Relaxed surfaces of BeLi2H3C6 (P-3c1)

Miller indices refer to the conventional cell with roughly a = 4.3 Å, c = 11.5 Å. A slab's termination, or an adsorbate's site, needn't be the most stable one. Unless it was free, the lattice is the bulk crystal's, which may come from another functional.

A (0001) slab (2 Be, 12 C, 6 H and 4 Li atoms), relaxed in r2SCAN+rVV10 with the first 11 atoms held:
24
Lattice="4.3184 0 0 -2.1592 3.7398 0 0 0 24.2165" pbc="T T F"
Be 0 0 10.066
H 1.365 0 10.066
H -0.683 1.182 10.066
H 1.477 2.558 10.066
Li 2.159 1.247 11.121
C 1.44 0 13.103
C 2.878 0 13.095
C -0.72 1.247 13.103
C 0.72 1.247 13.095
C -1.439 2.492 13.095
C 1.439 2.493 13.103
C 1.44 0 6.973
C 2.878 0 6.975
C -0.72 1.247 6.973
C 0.72 1.247 6.975
C -1.439 2.493 6.975
C 1.439 2.493 6.973
Li 0 2.493 8.989
Li 0 2.493 15.148
H 0.629 1.213 16.307
H -1.424 2.589 16.307
H 0.795 3.679 16.307
Be 0 0 16.364
Li 2.159 1.247 17.16

A (01-12) slab (8 Be, 48 C, 24 H and 16 Li atoms), relaxed in r2SCAN+rVV10 with the first 38 atoms held:
96
Lattice="4.3184 0 0 0 14.2509 0 0 0 26.2311" pbc="T T F"
H 3.636 5.887 10.822
H 2.842 13.012 10.822
C 1.439 2.614 11.3
C 2.879 2.621 11.296
C 0.72 9.74 11.3
C 3.598 9.746 11.296
Be 0 6.507 11.828
H 1.365 6.507 11.828
H 0.794 13.633 11.828
Be 2.159 13.633 11.828
C 0.72 3.274 12.356
C 3.598 3.268 12.36
C 1.439 10.4 12.356
C 2.879 10.393 12.36
H 2.842 0.002 12.834
H 3.636 7.128 12.834
Li 2.159 1.588 13.397
C 1.44 3.922 13.422
C 2.878 3.929 13.418
Li 2.159 6.263 13.443
Li 0 8.714 13.397
C 0.719 11.048 13.422
C 3.6 11.055 13.418
Li 0 13.389 13.443
H 0.683 0.724 14.005
H 1.477 7.849 14.005
C 0.72 4.584 14.479
C 3.598 4.577 14.484
C 1.439 11.709 14.479
C 2.879 11.703 14.484
Be 0 1.344 15.011
H 2.953 1.344 15.011
Be 2.159 8.47 15.011
H 3.524 8.47 15.011
C 1.439 5.231 15.543
C 2.879 5.237 15.539
C 0.72 12.356 15.543
C 3.598 12.363 15.539
H 2.125 4.333 6.331
H 0.035 11.459 6.331
Li 4.3 4.729 6.452
Li 2.177 11.854 6.452
H 4.317 3.085 7.343
H 2.161 10.21 7.343
Li 1.943 2.747 7.422
Li 0.216 9.873 7.422
Be 2.136 5.169 7.516
Be 0.023 12.295 7.516
C 0.701 6.246 7.879
C 3.587 6.249 7.874
C 1.458 13.372 7.879
C 2.89 13.374 7.874
C 0.742 0.189 8.539
C 3.598 0.191 8.533
C 1.417 7.314 8.539
C 2.879 7.317 8.533
H 2.128 4.217 8.727
H 0.031 11.343 8.727
Li 4.139 4.088 8.864
Li 2.339 11.213 8.864
C 1.453 1.13 9.347
C 2.884 1.133 9.339
C 0.706 8.256 9.347
C 3.594 8.259 9.339
Li 1.994 5.774 10.13
Li 0.165 12.899 10.13
C 0.718 1.943 10.275
C 3.608 1.946 10.274
C 1.441 9.069 10.275
C 2.87 9.071 10.274
H 0.54 2.163 15.989
H 1.619 9.288 15.989
Li 2.24 2.078 16.517
Li 4.238 9.203 16.517
C 0.711 5.933 16.553
C 3.599 5.952 16.553
C 1.448 13.059 16.553
C 2.878 13.078 16.553
C 1.431 6.741 17.49
C 2.873 6.794 17.476
C 0.728 13.866 17.49
C 3.605 13.92 17.476
H 2.75 3.258 17.843
H 3.727 10.383 17.843
C 2.882 0.649 18.247
C 3.596 7.774 18.247
C 1.494 0.518 18.269
C 0.665 7.643 18.269
Li 3.925 4.603 18.413
Li 2.553 11.729 18.413
Be 3.388 2.268 18.705
Be 3.09 9.393 18.705
H 0.937 1.22 18.881
H 1.222 8.345 18.881
H 4.239 3.015 19.548
H 2.239 10.141 19.548
